Relaxed structures: P63/mmc WSe2(0001) on C2/c CaGa4O7(20-1)

7 cells of WSe2(0001) on 1 of CaGa4O7(20-1), with [1-540] along [112]; the film is strained by +4.5% and −1.4% in the plane and −0.3% along its normal. The learned potential PET-MAD placed the film on the substrate, for up to three pairs of terminations. DFT then relaxed up to 6 Å on each side of the interface, with the rest of the substrate held and the rest of the film rigid, and the same atoms of each slab alone.

The strained slab of P63/mmc WSe2(0001) alone (56 Se and 28 W atoms), relaxed in r2SCAN+rVV10:
84
Lattice="8.7373 0 0 3.9803 7.7781 0 0 0 38.4" pbc="T T F"
Se 7.21 0.693 7.688
Se 1.538 1.804 7.688
Se 4.603 2.915 7.688
Se 7.668 4.026 7.688
Se 10.733 5.137 7.688
Se 5.06 6.248 7.688
Se 8.125 7.359 7.688
W 0.363 0.303 9.335
W 3.428 1.414 9.335
W 6.492 2.525 9.335
W 9.558 3.636 9.335
W 3.885 4.747 9.335
W 6.95 5.858 9.335
W 10.015 6.97 9.335
Se 7.21 0.692 10.984
Se 1.538 1.803 10.984
Se 4.603 2.914 10.984
Se 7.668 4.025 10.984
Se 10.733 5.136 10.984
Se 5.061 6.247 10.984
Se 8.126 7.359 10.984
Se 0.392 0.225 14.292
Se 3.457 1.336 14.292
Se 6.522 2.448 14.292
Se 9.587 3.559 14.292
Se 3.914 4.67 14.292
Se 6.979 5.781 14.292
Se 10.044 6.892 14.292
W 7.24 0.615 15.94
W 1.567 1.726 15.94
W 4.632 2.837 15.94
W 7.697 3.948 15.94
W 10.762 5.059 15.94
W 5.09 6.17 15.94
W 8.155 7.282 15.94
Se 0.392 0.226 17.589
Se 3.457 1.337 17.589
Se 6.522 2.449 17.589
Se 9.587 3.56 17.589
Se 3.915 4.671 17.589
Se 6.98 5.782 17.589
Se 10.045 6.893 17.589
Se 7.23 0.618 20.817
Se 1.558 1.729 20.817
Se 4.623 2.84 20.817
Se 7.688 3.951 20.817
Se 10.753 5.062 20.817
Se 5.08 6.174 20.817
Se 8.145 7.285 20.817
W 0.382 0.229 22.465
W 3.447 1.34 22.465
W 6.512 2.452 22.465
W 9.577 3.563 22.465
W 3.905 4.674 22.465
W 6.97 5.785 22.465
W 10.035 6.896 22.465
Se 7.23 0.617 24.115
Se 1.558 1.728 24.115
Se 4.623 2.839 24.115
Se 7.688 3.95 24.115
Se 10.753 5.061 24.115
Se 5.081 6.173 24.115
Se 8.146 7.284 24.115
Se 0.406 0.176 27.45
Se 3.471 1.287 27.45
Se 6.536 2.398 27.45
Se 9.601 3.51 27.45
Se 3.929 4.621 27.45
Se 6.994 5.732 27.45
Se 10.059 6.843 27.45
W 7.255 0.569 29.092
W 1.582 1.68 29.092
W 4.647 2.791 29.092
W 7.712 3.902 29.092
W 10.777 5.013 29.092
W 5.105 6.125 29.092
W 8.17 7.236 29.092
Se 0.41 0.179 30.738
Se 3.475 1.29 30.738
Se 6.54 2.402 30.738
Se 9.605 3.513 30.738
Se 3.932 4.624 30.738
Se 6.997 5.735 30.738
Se 10.062 6.846 30.738
